Relaxed structures: Pm-3m CoAl(110) on Fm-3m TbAs(100)

3 cells of CoAl(110) on 2 of TbAs(100), with [1-10] along [011]; the film is strained by +3.4% and −2.5% in the plane and +0.4% along its normal. The learned potential PET-MAD placed the film on the substrate, for up to three pairs of terminations. DFT then relaxed up to 6 Å on each side of the interface, with the rest of the substrate held and the rest of the film rigid, and the same atoms of each slab alone.

The interface (18 Al, 8 As, 18 Co and 8 Tb atoms), relaxed in r2SCAN+rVV10:
52
Lattice="4.1182 0 0 0 8.2364 0 0 0 34.56" pbc="T T F"
As 4.117 0.005 6.664
As 4.117 4.123 6.664
Tb 2.056 2.065 6.804
Tb 2.056 6.183 6.804
Tb 0 0.003 9.597
As 2.056 2.062 9.626
Tb 0 4.122 9.597
As 2.056 6.181 9.626
Tb 2.085 2.061 12.519
As 0.021 4.14 12.48
Tb 2.081 6.18 12.503
As 0.021 8.219 12.48
Tb 0.054 0.036 15.279
Tb 0.054 4.085 15.279
As 2.13 2.06 15.408
As 2.153 6.178 15.744
Co 2.699 2.058 17.753
Co 2.659 4.829 17.836
Co 2.659 7.524 17.836
Al 0.568 6.177 17.874
Al 0.607 0.693 18.041
Al 0.607 3.424 18.04
Al 2.636 0.682 19.86
Co 0.571 2.058 19.947
Al 2.636 3.435 19.86
Co 0.567 4.825 19.929
Al 2.625 6.176 19.858
Co 0.567 7.527 19.929
Al 0.573 0.679 21.909
Co 2.631 2.058 21.881
Al 0.573 3.438 21.909
Co 2.63 4.806 21.882
Al 0.571 6.176 21.916
Co 2.63 7.547 21.882
Al 2.628 0.686 23.898
Co 0.57 2.058 23.887
Al 2.628 3.431 23.898
Co 0.57 4.804 23.887
Al 2.628 6.177 23.898
Co 0.57 7.549 23.887
Al 0.569 0.685 25.89
Co 2.629 2.057 25.854
Al 0.569 3.431 25.89
Co 2.629 4.803 25.854
Al 0.569 6.176 25.89
Co 2.629 7.548 25.854
Co 0.57 2.057 27.792
Co 0.57 4.803 27.792
Co 0.57 7.548 27.792
Al 2.628 0.686 27.947
Al 2.628 3.432 27.947
Al 2.628 6.177 27.947

The strained slab of Pm-3m CoAl(110) alone (18 Al and 18 Co atoms), relaxed in r2SCAN+rVV10:
36
Lattice="4.1182 0 0 0 8.2364 0 0 0 24" pbc="T T F"
Al 0.591 0.686 6.922
Al 0.591 3.432 6.922
Al 0.591 6.177 6.922
Co 2.65 2.059 7.084
Co 2.65 4.804 7.085
Co 2.65 7.55 7.085
Al 2.65 0.686 8.994
Co 0.591 2.059 9.022
Al 2.65 3.431 8.994
Co 0.591 4.804 9.022
Al 2.65 6.177 8.994
Co 0.591 7.55 9.022
Al 0.591 0.686 10.993
Co 2.65 2.059 11.006
Al 0.591 3.431 10.993
Co 2.65 4.804 11.006
Al 0.591 6.177 10.993
Co 2.65 7.55 11.006
Al 2.65 0.686 13.002
Co 0.592 2.058 12.991
Al 2.65 3.431 13.002
Co 0.592 4.804 12.991
Al 2.65 6.177 13.002
Co 0.592 7.549 12.991
Al 0.591 0.686 14.995
Co 2.651 2.058 14.959
Al 0.591 3.431 14.995
Co 2.651 4.803 14.959
Al 0.591 6.177 14.995
Co 2.651 7.548 14.959
Co 0.592 2.057 16.897
Co 0.592 4.803 16.897
Co 0.592 7.548 16.897
Al 2.65 0.686 17.051
Al 2.65 3.432 17.051
Al 2.65 6.177 17.051
